Relaxed structures from a DFT study of the reaction Si-OH + NH3 → Si-NH2 + H2O of one molecule with one Si-OH bond in amorphous SiO2 with one OH group to six Si (modelled as Si36O75H6)

They can include metastable forms, forms that only their symmetry keeps from distorting, and reference structures, such as a clean host or a free molecule. Many lattices were held, and may come from another functional. Learned potentials proposed many of the starting structures, and made any amorphous part.

A cell of the film with the gas or its products, at a minimum along the reaction's path (9 H, 1 N, 75 O and 36 Si atoms), relaxed in r2SCAN+rVV10:
121
Lattice="11.7475 0.0264 -0.0917 0.0264 11.8436 -0.0586 -0.0916 -0.0584 12.0127" pbc="T T T"
Si 2.684 6.449 0.037
Si 5.461 10.421 0.141
Si 9.963 7.429 0.265
O 9.126 10.728 0.275
O 1.813 5.15 0.443
O 9.602 5.863 0.368
O 1.879 7.814 0.364
O 0.447 9.994 0.476
Si 9.468 0.426 0.621
O 11.081 0.514 0.817
Si 9.941 4.33 0.775
O 4.112 6.603 0.792
O 4.812 9.215 0.979
O 5.748 11.735 1.039
O 1.94 0.174 1.226
Si 2.718 1.587 1.159
Si 0.524 11.327 1.375
O 1.672 2.746 1.529
O 11.342 4.321 1.576
O 8.771 3.641 1.67
Si 1.206 4.275 1.659
Si 4.637 7.811 1.745
O 10.413 8.008 1.693
O 8.837 0.998 2.001
O 3.969 1.561 2.186
O 6.548 2.181 2.189
Si 5.472 0.976 2.277
O 6.072 7.41 2.393
Si 8.135 2.377 2.498
O 7.296 9.751 2.838
O 3.481 8.049 2.856
O 0.354 10.948 2.937
O 1.778 4.925 3.007
H 6.818 10.526 3.176
Si 10.111 7.809 3.263
Si 7.067 8.248 3.377
O 8.524 7.561 3.491
O 5.638 0.149 3.678
O 10.923 6.502 3.736
O 10.673 9.099 4.042
O 8.352 2.576 4.097
Si 3.15 8.784 4.246
Si 0.237 10.015 4.254
O 1.577 9.078 4.387
O 4.028 10.124 4.384
Si 1.964 4.456 4.539
O 2.251 2.856 4.598
O 7.086 4.728 4.698
O 6.352 8.234 4.832
H 5.254 3.623 4.904
Si 4.761 11.476 4.871
O 4.952 2.708 4.991
O 9.78 4.536 4.998
Si 10.953 5.62 5.087
Si 8.351 3.814 5.152
O 3.294 5.12 5.167
O 3.55 0.644 5.349
O 0.624 4.859 5.332
H 6.734 5.419 5.286
H 3.329 6.083 5.321
O 3.751 7.752 5.389
Si 3.482 2.255 5.478
O 0.034 10.934 5.561
Si 5.291 7.795 5.952
O 5.782 11.184 6.089
O 10.723 6.641 6.319
O 5.753 6.334 6.486
H 0.155 2.146 6.556
O 8.223 3.45 6.745
O 3.1 2.648 7.014
Si 11.671 10.788 7.089
O 5.318 8.838 7.163
O 7.718 9.845 7.343
Si 6.161 10.211 7.328
O 0.13 2.674 7.364
O 0.959 9.565 7.548
O 10.221 10.232 7.53
O 5.117 4.101 7.709
Si 5.771 5.557 7.929
Si 10.32 6.63 7.876
O 0.228 0.277 7.969
Si 3.566 3.786 8.035
O 2.751 5.21 8.016
Si 8.421 4.192 8.18
O 9.744 5.135 8.222
O 9.246 7.819 8.154
Si 9.018 9.435 8.208
O 7.258 5.3 8.437
O 2.708 7.824 8.351
Si 1.99 9.218 8.715
O 3.116 10.369 8.719
O 5.734 10.84 8.741
Si 0.221 1.776 8.752
O 11.649 6.816 8.777
O 4.875 6.422 8.958
Si 3.239 6.452 8.957
H 1.135 4.244 9.079
H 11.284 4.281 9.186
O 4.087 0.88 9.403
O 8.442 3.098 9.373
O 10.595 1.619 9.54
N 0.374 3.718 9.514
Si 4.316 11.139 9.45
O 3.373 3.321 9.571
O 1.521 1.436 9.716
H 11.469 7.076 9.702
O 8.801 9.876 9.755
Si 3.011 1.843 10.114
O 1.253 9.123 10.156
Si 9.467 2.349 10.395
H 0.501 3.778 10.523
O 2.755 6.261 10.465
O 4.298 10.71 11.002
O 11.132 7.735 11.281
Si 8.28 9.665 11.269
O 8.801 1.247 11.384
O 10.072 3.485 11.393
O 6.703 9.894 11.395
Si 0.712 8.667 11.597
O 3.221 1.805 11.706
O 8.575 8.136 11.718

A cell of the film with the gas or its products, at a minimum along the reaction's path (9 H, 1 N, 75 O and 36 Si atoms), relaxed in r2SCAN+rVV10:
121
Lattice="11.7475 0.0264 -0.0917 0.0264 11.8436 -0.0586 -0.0916 -0.0584 12.0127" pbc="T T T"
Si 2.844 6.549 0.16
Si 5.64 10.525 0.219
O 9.182 10.855 0.356
Si 10.058 7.547 0.481
O 2.036 7.921 0.47
O 0.561 10.076 0.535
O 2.012 5.259 0.632
Si 9.56 0.532 0.749
O 9.678 6.003 0.69
O 11.176 0.576 0.928
Si 10.06 4.451 0.928
O 4.3 6.736 0.854
O 4.983 9.349 1.101
O 6.044 11.818 1.1
Si 2.807 1.636 1.214
O 2.02 0.242 1.395
Si 0.608 11.377 1.484
O 1.864 2.846 1.679
O 11.495 4.371 1.65
O 8.938 3.716 1.846
Si 1.356 4.363 1.792
Si 4.808 7.924 1.836
O 10.507 8.225 1.87
O 4.143 1.602 2.119
O 8.958 1.069 2.159
Si 5.648 1.066 2.299
O 6.686 2.304 2.253
O 6.242 7.532 2.491
Si 8.259 2.459 2.628
O 7.511 9.865 2.918
O 3.644 8.094 2.954
O 0.413 10.972 3.035
O 1.828 5.039 3.173
H 6.997 10.644 3.187
Si 10.232 7.93 3.429
Si 7.22 8.382 3.48
O 5.789 0.253 3.709
O 8.652 7.66 3.663
O 11.03 6.587 3.832
O 8.411 2.635 4.245
Si 3.311 8.866 4.324
O 10.819 9.165 4.273
Si 0.386 10.085 4.384
O 4.203 10.199 4.385
O 1.738 9.159 4.465
O 2.261 2.964 4.72
Si 1.957 4.561 4.701
O 7.008 4.734 4.755
O 6.482 8.425 4.917
Si 4.874 11.579 4.87
O 4.971 2.778 4.953
H 5.37 3.661 4.975
O 9.695 4.724 5.086
O 3.592 0.699 5.242
Si 10.943 5.721 5.191
Si 8.32 3.912 5.255
H 6.706 5.494 5.285
O 3.215 5.262 5.426
Si 3.531 2.296 5.481
O 0.557 4.851 5.459
H 3.313 6.23 5.496
O 3.911 7.896 5.521
O 0.241 11.022 5.685
H 9.11 0.833 5.815
Si 5.463 7.962 6.063
O 5.849 11.358 6.139
O 10.747 6.751 6.418
O 5.947 6.489 6.545
O 9.611 0.817 6.641
H 10.038 1.692 6.712
H 0.386 2.74 6.668
O 8.181 3.569 6.845
O 3.204 2.551 7.055
O 5.546 9.001 7.273
Si 0.077 10.796 7.285
N 11.553 2.846 7.407
Si 6.239 10.461 7.433
O 5.143 4.2 7.543
O 7.825 10.241 7.534
H 11.479 3.832 7.643
O 1.241 9.722 7.639
O 10.444 10.134 7.651
Si 5.779 5.629 7.927
Si 10.21 6.774 7.943
Si 3.737 3.638 8.105
O 9.067 7.934 8.092
O 0.384 0.292 8.166
Si 8.394 4.283 8.295
O 2.72 4.888 8.34
O 9.681 5.265 8.268
O 2.385 7.493 8.312
Si 9.089 9.564 8.281
O 7.184 5.319 8.617
Si 0.166 1.76 8.782
Si 2.041 8.991 8.807
O 5.635 11.134 8.771
O 4.773 6.449 8.875
O 11.462 7.061 8.905
Si 3.154 6.288 9.029
O 3.475 9.683 9.048
O 3.267 0.427 9.378
O 3.966 2.94 9.544
O 8.497 3.173 9.466
Si 4.229 10.994 9.568
O 10.691 1.78 9.741
O 1.436 2.211 9.688
H 11.297 7.21 9.854
O 8.997 9.919 9.864
Si 2.938 1.824 10.107
O 1.235 9.074 10.213
Si 9.529 2.525 10.542
O 2.87 6.311 10.595
O 4.445 10.916 11.158
Si 8.403 9.746 11.354
O 6.812 9.94 11.387
O 10.089 3.722 11.478
O 11.238 7.744 11.496
O 8.904 1.422 11.56
O 3.135 1.773 11.692
Si 0.806 8.701 11.711
O 8.692 8.238 11.87

A cell of the film after the reaction, with the volatile product taken out (7 H, 1 N, 74 O and 36 Si atoms), relaxed in r2SCAN+rVV10:
118
Lattice="11.7475 0.0264 -0.0917 0.0264 11.8436 -0.0586 -0.0916 -0.0584 12.0127" pbc="T T T"
Si 2.844 6.519 0.165
Si 5.615 10.507 0.23
Si 10.036 7.515 0.448
O 9.179 10.832 0.357
O 2.009 7.867 0.502
O 2.037 5.204 0.609
O 9.665 5.964 0.62
O 0.564 10.043 0.563
Si 9.561 0.512 0.74
O 11.178 0.552 0.917
Si 10.076 4.424 0.907
O 4.294 6.719 0.865
O 4.969 9.331 1.119
O 6.004 11.814 1.097
Si 2.807 1.634 1.232
O 2.027 0.228 1.369
Si 0.616 11.366 1.481
O 1.834 2.82 1.7
O 11.498 4.4 1.661
O 8.946 3.691 1.815
Si 1.359 4.35 1.792
O 10.468 8.183 1.847
Si 4.794 7.905 1.853
O 8.959 1.051 2.146
O 4.132 1.604 2.154
Si 5.64 1.062 2.307
O 6.691 2.288 2.255
O 6.225 7.515 2.515
Si 8.268 2.444 2.621
O 7.49 9.852 2.899
O 3.626 8.07 2.971
O 0.435 10.979 3.04
O 1.85 5.046 3.158
H 7.014 10.641 3.203
Si 10.215 7.913 3.412
Si 7.207 8.378 3.488
O 5.785 0.244 3.715
O 8.638 7.653 3.674
O 11.02 6.578 3.816
O 8.438 2.633 4.229
O 10.811 9.16 4.234
Si 3.302 8.86 4.333
Si 0.378 10.075 4.375
O 4.182 10.2 4.364
O 1.728 9.15 4.488
O 2.272 2.98 4.71
Si 1.981 4.576 4.691
O 7.039 4.709 4.792
O 6.479 8.445 4.93
Si 4.847 11.579 4.86
O 4.974 2.761 4.967
H 5.394 3.634 5.007
O 9.73 4.707 5.096
O 3.562 0.698 5.221
Si 10.958 5.726 5.185
Si 8.36 3.882 5.266
H 6.745 5.479 5.311
O 3.246 5.269 5.411
Si 3.524 2.293 5.48
O 0.591 4.892 5.455
H 3.337 6.236 5.499
O 3.914 7.913 5.543
O 0.208 11.011 5.679
Si 5.468 7.968 6.079
O 5.79 11.356 6.15
O 10.754 6.775 6.396
O 5.949 6.489 6.546
H 0.078 2.716 6.619
O 8.241 3.532 6.858
O 3.197 2.538 7.056
O 5.565 8.994 7.301
Si 0.084 10.822 7.286
Si 6.205 10.479 7.445
N 11.668 2.996 7.496
O 5.124 4.193 7.529
O 7.8 10.322 7.541
O 10.376 10.319 7.642
H 0.243 3.918 7.745
O 1.173 9.704 7.683
Si 5.779 5.612 7.918
Si 10.205 6.824 7.914
O 9.085 8.015 8.024
O 0.391 0.369 8.067
Si 3.722 3.631 8.1
Si 8.431 4.286 8.292
O 2.707 4.888 8.336
O 9.656 5.339 8.274
O 2.386 7.491 8.313
Si 9.067 9.632 8.27
O 7.178 5.28 8.6
Si 0.182 1.804 8.777
Si 2.025 8.979 8.822
O 5.606 11.15 8.785
O 4.775 6.434 8.87
O 11.452 7.136 8.877
Si 3.157 6.284 9.028
O 3.447 9.709 9.002
O 3.24 0.437 9.418
O 3.945 2.949 9.546
O 8.542 3.192 9.48
Si 4.199 10.998 9.578
O 10.679 1.699 9.706
O 1.41 2.208 9.765
H 11.286 7.248 9.832
O 8.972 9.931 9.861
Si 2.927 1.84 10.142
O 1.267 9.056 10.25
Si 9.562 2.491 10.532
O 2.874 6.32 10.594
O 4.411 10.867 11.164
Si 8.385 9.736 11.353
O 6.795 9.933 11.4
O 8.908 1.397 11.545
O 10.17 3.655 11.481
O 11.226 7.734 11.481
O 3.172 1.801 11.722
Si 0.804 8.671 11.735
O 8.675 8.218 11.838

A cell of the film after the reaction, with the volatile product taken out (7 H, 1 N, 74 O and 36 Si atoms), relaxed in r2SCAN+rVV10:
118
Lattice="11.7475 0.0264 -0.0917 0.0264 11.8436 -0.0586 -0.0916 -0.0584 12.0127" pbc="T T T"
Si 2.849 6.501 0.172
Si 5.613 10.503 0.227
Si 10.028 7.51 0.446
O 9.172 10.826 0.357
O 2.001 7.839 0.515
O 2.058 5.176 0.617
O 9.658 5.959 0.622
O 0.573 10.026 0.578
Si 9.561 0.504 0.741
O 11.179 0.536 0.916
Si 10.078 4.421 0.911
O 4.299 6.714 0.87
O 4.968 9.328 1.119
O 6.008 11.809 1.093
Si 2.796 1.631 1.236
O 2.029 0.219 1.375
Si 0.619 11.355 1.488
O 1.823 2.807 1.73
O 11.501 4.406 1.662
O 8.951 3.686 1.821
Si 1.361 4.343 1.804
O 10.452 8.182 1.845
Si 4.795 7.902 1.856
O 8.964 1.046 2.149
O 4.135 1.606 2.137
Si 5.64 1.059 2.3
O 6.694 2.282 2.252
O 6.227 7.516 2.519
Si 8.271 2.439 2.624
O 7.493 9.852 2.905
O 3.629 8.066 2.976
O 0.437 10.976 3.047
O 1.845 5.05 3.166
H 7.012 10.641 3.202
Si 10.21 7.909 3.412
Si 7.207 8.379 3.494
O 5.778 0.242 3.709
O 8.635 7.651 3.684
O 11.015 6.572 3.812
O 8.434 2.63 4.232
O 10.811 9.155 4.233
Si 3.303 8.855 4.338
Si 0.379 10.068 4.379
O 4.174 10.201 4.366
O 1.726 9.139 4.492
O 2.265 2.991 4.723
Si 1.987 4.589 4.701
O 7.065 4.728 4.791
O 6.477 8.45 4.935
Si 4.839 11.581 4.855
O 4.97 2.769 4.96
H 5.378 3.646 5.012
O 9.761 4.678 5.096
O 3.556 0.704 5.209
Si 10.961 5.731 5.188
Si 8.372 3.883 5.268
H 6.77 5.493 5.316
O 3.265 5.273 5.407
Si 3.521 2.298 5.479
O 0.61 4.927 5.478
H 3.356 6.239 5.503
O 3.917 7.914 5.55
O 0.211 11.002 5.685
Si 5.472 7.971 6.087
O 5.779 11.364 6.149
O 10.724 6.786 6.386
H 11.689 2.717 6.509
O 5.957 6.494 6.557
O 8.246 3.542 6.861
O 3.21 2.531 7.059
O 5.566 9.002 7.306
Si 0.078 10.812 7.291
Si 6.194 10.492 7.447
N 11.644 2.994 7.482
O 5.135 4.192 7.534
O 7.79 10.346 7.548
O 10.366 10.309 7.632
H 0.307 3.888 7.683
O 1.164 9.696 7.697
Si 5.785 5.613 7.926
Si 10.184 6.839 7.908
O 9.051 8.02 8.012
O 0.376 0.361 8.072
Si 3.735 3.624 8.104
Si 8.438 4.29 8.299
O 2.716 4.878 8.339
O 9.656 5.352 8.283
O 2.383 7.481 8.323
Si 9.053 9.636 8.265
O 7.182 5.281 8.614
Si 0.174 1.806 8.764
Si 2.022 8.969 8.831
O 5.586 11.166 8.782
O 4.776 6.432 8.877
O 11.43 7.184 8.863
Si 3.16 6.275 9.035
O 3.443 9.705 9.003
O 3.212 0.429 9.43
O 3.959 2.935 9.548
O 8.553 3.191 9.481
Si 4.185 10.998 9.581
O 10.687 1.692 9.713
O 1.412 2.239 9.725
H 11.269 7.278 9.821
O 8.97 9.932 9.858
Si 2.914 1.845 10.136
O 1.277 9.043 10.266
Si 9.569 2.487 10.535
O 2.877 6.306 10.601
O 4.405 10.866 11.166
Si 8.381 9.732 11.348
O 6.79 9.928 11.393
O 8.913 1.393 11.547
O 10.175 3.65 11.486
O 11.222 7.727 11.483
O 3.13 1.813 11.72
Si 0.805 8.654 11.747
O 8.67 8.211 11.826

A cell of the film with the gas or its products, at a minimum along the reaction's path (9 H, 1 N, 75 O and 36 Si atoms), relaxed in r2SCAN+rVV10:
121
Lattice="11.9688 -0.2539 -0.1469 -0.2523 11.9555 0.0988 -0.1467 0.0987 11.6706" pbc="T T T"
Si 11.369 1.589 -0.099
O 3.554 0.87 -0.004
O 7.854 3.125 -0.005
O 11 9.904 -0.012
Si 8.135 4.722 0.186
O 0.981 1.596 0.325
O 5.256 3.239 0.293
Si 0.066 4.656 0.294
O 6.685 5.434 0.432
Si 4.879 9.115 0.569
O 4.924 10.8 0.638
Si 5.206 4.786 0.74
H 6.725 7.494 1.068
O 10.634 1.175 1.277
O 8.959 8.846 1.317
O 9.1 5.09 1.439
N 6.054 8.036 1.61
O 11.667 4.321 1.735
O 3.968 8.977 2.008
H 3.105 9.407 2.009
H 5.535 -0.017 2.07
H 5.488 7.41 2.19
O 4.893 4.924 2.302
H 6.575 8.622 2.278
O 5.506 0.844 2.525
Si 10.229 4.58 2.465
Si 10.921 0.223 2.554
O 9.56 11.021 2.683
O 0.147 11.721 2.688
Si 9.241 9.445 2.803
O 2.918 0.379 2.903
O 9.603 3.268 3.186
Si 4.241 1.137 3.487
H 10.489 7.697 3.525
O 10.447 8.666 3.535
O 4.028 2.737 3.608
O 7.832 9.353 3.64
Si 1.447 11.463 3.6
Si 4.649 4.232 3.75
O 10.58 5.656 3.651
O 1.827 9.865 3.753
O 10.779 1.089 3.942
Si 10.214 2.51 4.485
O 6.09 4.236 4.475
O 3.579 5.198 4.473
O 1.048 5.732 4.879
O 4.169 9.794 4.917
O 1.357 0.043 4.987
O 4.478 0.524 4.989
Si 11.471 5.177 4.955
Si 2.667 9.219 5.019
O 11.309 3.554 5.092
Si 7.646 10.04 5.125
O 6.41 11.068 5.127
O 2.732 7.624 5.198
H 9.244 11.676 5.211
H 6.251 3.865 5.354
Si 2.551 6.02 5.38
O 9 10.805 5.547
Si 4.869 11.082 5.597
O 9.137 2.208 5.661
O 10.916 6.025 6.21
O 7.378 8.881 6.214
O 1.964 9.861 6.363
Si 1.043 11.206 6.487
O 11.515 10.457 6.622
O 2.754 5.495 6.913
O 7.074 3.128 7.036
Si 8.677 2.875 7.08
O 8.451 6.692 7.157
O 4.659 10.907 7.187
O 9.404 4.274 7.302
O 1.982 2.996 7.387
Si 9.797 5.822 7.365
O 1.804 0.296 7.505
O 4.558 3.603 7.465
Si 8.152 8.252 7.483
O 9.608 8.929 7.653
Si 3.058 4.154 7.784
Si 10.573 10.177 7.896
O 5.648 1.208 8.003
O 11.692 1.567 7.986
Si 5.835 2.793 8.038
Si 1.349 1.712 8.145
H 2.205 9.076 8.081
O 9.083 1.939 8.335
O 9.723 11.496 8.257
Si 5.177 11.624 8.53
Si 10.344 0.998 8.713
O 10.471 6.212 8.777
O 7.288 8.423 8.834
O 2.641 9.139 8.94
O 6.542 10.923 9.031
O 11.569 9.858 9.125
O 2.959 4.429 9.372
O 1.916 1.729 9.648
O 6.176 3.241 9.552
O 4.145 11.584 9.778
Si 6.994 9.628 9.907
O 2.113 6.758 10.039
O 10.614 0.884 10.308
Si 10.033 6.337 10.321
Si 2.358 8.336 10.302
O 8.71 5.417 10.544
Si 2.62 5.37 10.641
O 8.404 10.067 10.61
O 9.683 7.834 10.748
Si 0.151 10.156 10.785
O 5.98 9.149 11.027
O 1.154 11.391 10.986
Si 1.916 0.949 11.058
O 6.055 1.087 11.13
Si 6.285 2.673 11.072
O 0.993 8.82 11.059
Si 4.723 0.141 11.191
O 11.063 3.253 11.178
O 11.269 5.859 11.231
O 3.611 8.566 11.246
O 3.941 5.63 11.538
Si 9.434 9.226 11.512
O 1.49 4.694 11.609

A cell of the film with the gas or its products, at a minimum along the reaction's path (9 H, 1 N, 75 O and 36 Si atoms), relaxed in r2SCAN+rVV10:
121
Lattice="11.9688 -0.2539 -0.1469 -0.2523 11.9555 0.0988 -0.1467 0.0987 11.6706" pbc="T T T"
O 3.489 0.832 -0.002
O 7.798 3.17 -0.003
O 0.956 1.651 0.247
O 5.189 3.342 0.197
Si 0.023 4.709 0.206
Si 8.095 4.769 0.183
Si 5.024 9.174 0.234
O 6.666 5.496 0.457
O 4.941 10.783 0.569
Si 5.18 4.875 0.73
O 8.686 9.034 1.121
O 10.624 1.212 1.216
O 9.099 5.108 1.406
O 11.653 4.358 1.646
O 5.514 8.41 1.567
H 5.713 0.111 2.223
H 6.088 8.88 2.194
O 4.852 4.912 2.29
Si 10.235 4.591 2.421
Si 10.905 0.222 2.467
O 5.478 0.999 2.526
Si 8.941 9.537 2.643
O 9.555 11.022 2.564
O 0.132 11.722 2.593
H 7.19 6.763 2.713
O 2.909 0.358 2.79
O 9.62 3.255 3.116
Si 4.15 1.193 3.436
O 7.484 9.747 3.398
O 9.843 8.504 3.479
Si 1.434 11.454 3.498
O 3.864 2.779 3.56
O 10.617 5.594 3.637
N 7.666 6.704 3.616
H 9.335 7.657 3.617
Si 4.612 4.218 3.722
O 1.79 9.858 3.692
O 10.744 1.055 3.879
H 7.575 5.727 3.899
H 7.087 7.225 4.275
Si 10.216 2.497 4.42
O 6.073 4.055 4.399
O 3.675 5.247 4.532
O 1.107 5.66 4.815
O 4.118 9.848 4.847
O 1.368 0.073 4.879
O 4.339 0.583 4.943
Si 11.524 5.124 4.905
O 11.341 3.495 5.047
Si 2.614 9.247 4.976
Si 7.523 10.224 4.972
H 9.276 11.722 4.99
O 2.701 7.655 5.158
O 6.299 11.228 5.244
H 6.219 3.687 5.283
Si 2.567 6.047 5.362
O 8.91 10.921 5.386
O 9.116 2.223 5.586
Si 4.731 11.159 5.582
O 7.375 8.921 5.923
O 11.022 5.958 6.195
O 1.923 9.903 6.32
Si 1.03 11.276 6.397
O 11.484 10.573 6.513
O 2.737 5.584 6.918
O 8.502 6.755 6.852
Si 8.647 2.894 6.995
O 7.035 3.095 6.963
O 9.318 4.324 7.188
Si 9.789 5.849 7.236
Si 8.164 8.3 7.187
O 4.424 10.974 7.156
O 1.799 0.373 7.406
O 1.986 3.077 7.376
O 4.556 3.704 7.448
O 9.577 9.019 7.454
Si 3.054 4.242 7.777
Si 10.544 10.245 7.774
O 5.506 1.262 7.945
O 11.705 1.62 7.969
Si 5.802 2.832 7.992
Si 1.361 1.77 8.1
H 2.301 9.178 8.179
O 9.708 11.56 8.176
O 9.086 2.001 8.269
O 7.25 8.44 8.515
Si 5.056 11.678 8.454
Si 10.336 1.053 8.654
O 10.328 6.28 8.69
O 6.458 10.952 8.801
O 11.518 9.861 9.006
O 2.698 9.253 9.057
O 2.964 4.527 9.363
O 6.197 3.243 9.5
O 1.969 1.744 9.59
Si 6.954 9.626 9.584
O 4.132 11.612 9.776
O 2.124 6.866 10.059
Si 9.941 6.367 10.249
O 10.574 0.919 10.252
Si 2.291 8.435 10.383
O 8.304 10.07 10.358
O 8.641 5.43 10.508
Si 2.612 5.457 10.635
O 5.872 9.073 10.638
O 9.58 7.857 10.695
Si 0.03 10.207 10.692
O 1.036 11.441 10.884
Si 1.875 0.966 11
Si 6.241 2.737 11.044
O 0.865 8.877 11.025
O 5.998 1.147 11.144
O 11.036 3.293 11.092
O 11.214 5.893 11.112
Si 4.69 0.181 11.185
Si 9.285 9.283 11.369
Si 11.194 1.735 11.505
O 1.455 4.765 11.549
O 3.429 8.714 11.492
O 10.699 10.071 11.517
O 3.91 5.743 11.551

A cell of the film with the gas or its products, at a minimum along the reaction's path (9 H, 1 N, 75 O and 36 Si atoms), relaxed in r2SCAN+rVV10:
121
Lattice="11.9688 -0.2539 -0.1469 -0.2523 11.9555 0.0988 -0.1467 0.0987 11.6706" pbc="T T T"
O 3.572 0.811 0.009
O 10.966 9.904 -0.048
O 7.843 3.174 0.07
Si 8.11 4.779 0.25
O 1.011 1.616 0.269
O 5.239 3.271 0.253
Si 0.051 4.671 0.256
Si 5.085 9.136 0.261
O 6.661 5.473 0.531
O 4.964 10.73 0.612
Si 5.191 4.792 0.793
O 10.635 1.214 1.196
O 8.894 8.849 1.246
O 9.111 5.163 1.468
H 5.981 7.452 1.608
O 11.654 4.313 1.692
N 5.562 8.375 1.726
O 4.836 4.864 2.343
H 6.207 8.914 2.311
H 5.847 0.2 2.375
H 2.634 8.405 2.402
Si 10.922 0.244 2.462
Si 10.246 4.607 2.462
O 9.58 11.026 2.55
O 5.514 1.079 2.595
O 0.167 11.799 2.604
H 4.171 8.187 2.694
Si 9.18 9.473 2.718
O 2.93 0.47 2.884
O 3.239 8.116 3.103
O 9.603 3.297 3.165
H 10.382 7.693 3.499
O 10.341 8.662 3.488
O 7.768 9.5 3.544
Si 4.211 1.214 3.556
Si 1.444 11.546 3.555
O 10.664 5.651 3.654
O 1.793 9.96 3.674
O 3.953 2.795 3.777
Si 4.671 4.256 3.834
O 10.738 1.076 3.864
Si 10.227 2.505 4.434
O 6.161 4.179 4.451
O 3.734 5.303 4.617
Si 2.776 9.139 4.768
O 4.294 9.769 4.76
O 1.323 0.132 4.934
Si 11.574 5.129 4.933
O 1.156 5.666 4.856
O 4.443 0.486 5.001
O 11.365 3.507 5.033
Si 7.679 10.129 5.058
H 9.36 11.7 5.078
O 6.436 11.143 5.173
H 6.339 3.84 5.34
Si 2.605 6.051 5.476
O 2.695 7.655 5.475
O 9.057 10.864 5.455
O 9.155 2.201 5.611
Si 4.868 11.046 5.571
O 7.481 8.903 6.086
O 11.044 5.94 6.225
O 2.177 9.953 6.158
Si 1.184 11.197 6.381
O -0.289 10.647 6.732
Si 8.715 2.835 7.044
O 7.112 3.08 7.035
O 2.745 5.482 7.001
O 8.548 6.676 6.979
O 4.655 10.85 7.166
O 9.428 4.241 7.27
Si 9.854 5.778 7.308
Si 8.285 8.238 7.307
O 1.929 0.268 7.437
O 2.067 2.967 7.403
O 4.619 3.647 7.522
O 9.742 8.891 7.513
Si 3.099 4.145 7.835
Si 10.702 10.131 7.822
O 11.784 1.507 7.933
O 5.601 1.201 7.959
Si 5.873 2.775 8.043
Si 1.442 1.653 8.106
H 2.481 9.043 8.154
O 9.825 11.437 8.189
O 9.158 1.878 8.268
Si 5.191 11.613 8.475
Si 10.426 0.947 8.642
O 7.425 8.418 8.663
O 10.422 6.182 8.759
O 6.604 10.939 8.897
O 2.729 9.211 9.075
O 11.62 9.803 9.108
O 2.984 4.412 9.428
O 1.996 1.644 9.616
O 6.262 3.164 9.561
Si 7.083 9.618 9.693
O 4.25 11.558 9.795
O 2.202 6.795 10.057
O 10.673 0.864 10.244
Si 9.99 6.333 10.299
Si 2.364 8.362 10.388
O 8.655 5.447 10.575
O 8.379 10.07 10.554
Si 2.647 5.384 10.669
O 9.67 7.849 10.68
O 5.957 9.037 10.692
Si 0.14 10.138 10.783
Si 1.94 0.912 11.047
O 1.153 11.359 11.008
Si 6.309 2.683 11.11
O 11.093 3.263 11.097
O 0.967 8.794 11.1
Si 4.764 0.137 11.212
O 6.086 1.09 11.222
O 11.237 5.87 11.204
Si 11.253 1.701 11.5
O 3.505 8.634 11.507
Si 9.406 9.222 11.464
O 1.484 4.747 11.613
O 3.94 5.67 11.595

A cell of the film after the reaction, with the volatile product taken out (7 H, 1 N, 74 O and 36 Si atoms), relaxed in r2SCAN+rVV10:
118
Lattice="11.9688 -0.2539 -0.1469 -0.2523 11.9555 0.0988 -0.1467 0.0987 11.6706" pbc="T T T"
Si 11.412 1.613 -0.123
O 3.586 0.849 -0.009
O 7.864 3.176 0.028
O 5.255 3.282 0.224
Si 8.132 4.777 0.244
O 1.028 1.626 0.289
Si 0.078 4.691 0.293
Si 5.052 9.142 0.289
O 6.686 5.472 0.515
O 4.967 10.76 0.596
Si 5.209 4.807 0.754
O 10.692 1.178 1.254
O 9.004 8.807 1.268
O 9.123 5.116 1.483
O 11.692 4.342 1.733
H 5.926 7.459 1.685
N 5.598 8.417 1.7
H 5.765 0.087 2.18
O 4.84 4.858 2.302
H 6.153 8.95 2.362
Si 10.979 0.194 2.507
O 5.558 0.968 2.523
Si 10.26 4.577 2.481
O 9.623 10.991 2.606
O 0.209 11.7 2.639
Si 9.239 9.428 2.747
O 2.999 0.31 2.827
O 9.655 3.238 3.167
Si 4.251 1.139 3.466
H 10.444 7.664 3.532
O 10.397 8.633 3.543
Si 1.515 11.419 3.536
O 3.953 2.72 3.625
O 7.826 9.441 3.566
O 10.628 5.617 3.693
O 1.855 9.821 3.734
Si 4.663 4.182 3.755
O 10.811 1.036 3.912
O 6.137 4.086 4.4
Si 10.261 2.466 4.456
O 3.698 5.191 4.558
O 1.139 5.646 4.835
O 1.46 0.047 4.917
O 4.188 9.773 4.879
O 4.486 0.503 4.956
Si 11.564 5.107 4.953
Si 2.68 9.203 5.015
O 11.377 3.484 5.07
Si 7.685 10.085 5.061
O 6.418 11.073 5.123
H 9.365 11.66 5.082
O 2.742 7.61 5.201
H 6.314 3.765 5.296
Si 2.608 6.005 5.393
O 9.019 10.867 5.509
O 9.171 2.179 5.624
Si 4.874 11.066 5.571
O 7.471 8.882 6.112
O 11.078 5.94 6.246
O 1.999 9.869 6.361
Si 1.112 11.244 6.431
O 11.558 10.566 6.546
O 2.774 5.529 6.946
Si 8.709 2.851 7.035
O 7.106 3.115 7
O 8.584 6.689 7.016
O 9.438 4.251 7.243
O 4.634 10.904 7.161
Si 9.884 5.78 7.328
Si 8.286 8.244 7.341
O 1.886 0.332 7.444
O 2.02 3.03 7.397
O 4.596 3.646 7.499
O 9.732 8.933 7.536
Si 3.09 4.188 7.809
Si 10.645 10.21 7.82
O 5.644 1.221 7.943
O 11.744 1.544 7.966
Si 5.873 2.801 8.018
Si 1.403 1.721 8.124
H 2.356 9.15 8.212
O 9.123 1.927 8.296
O 9.756 11.481 8.258
Si 5.202 11.639 8.474
Si 10.385 0.995 8.688
O 7.421 8.411 8.691
O 10.47 6.156 8.778
O 6.598 10.931 8.887
O 2.751 9.219 9.092
O -0.306 10.15 9.181
O 2.972 4.472 9.394
O 6.264 3.204 9.53
O 1.983 1.711 9.621
Si 7.029 9.605 9.714
O 4.236 11.602 9.771
O 2.167 6.825 10.08
O 10.649 0.913 10.284
Si 10.03 6.352 10.313
Si 2.34 8.395 10.412
O 8.689 5.479 10.592
O 9.722 7.885 10.64
O 5.847 9.047 10.642
O 8.302 10.043 10.618
Si 2.646 5.417 10.662
Si 0.131 10.195 10.732
Si 1.952 0.946 11.041
O 1.164 11.398 10.976
Si 6.322 2.699 11.073
O 0.909 8.829 11.051
Si 4.77 0.157 11.192
O 6.097 1.107 11.175
O 11.096 3.279 11.168
O 11.259 5.889 11.241
O 3.457 8.672 11.535
Si 9.413 9.233 11.457
O 10.793 10.085 11.543
O 1.504 4.751 11.617
O 3.965 5.686 11.553
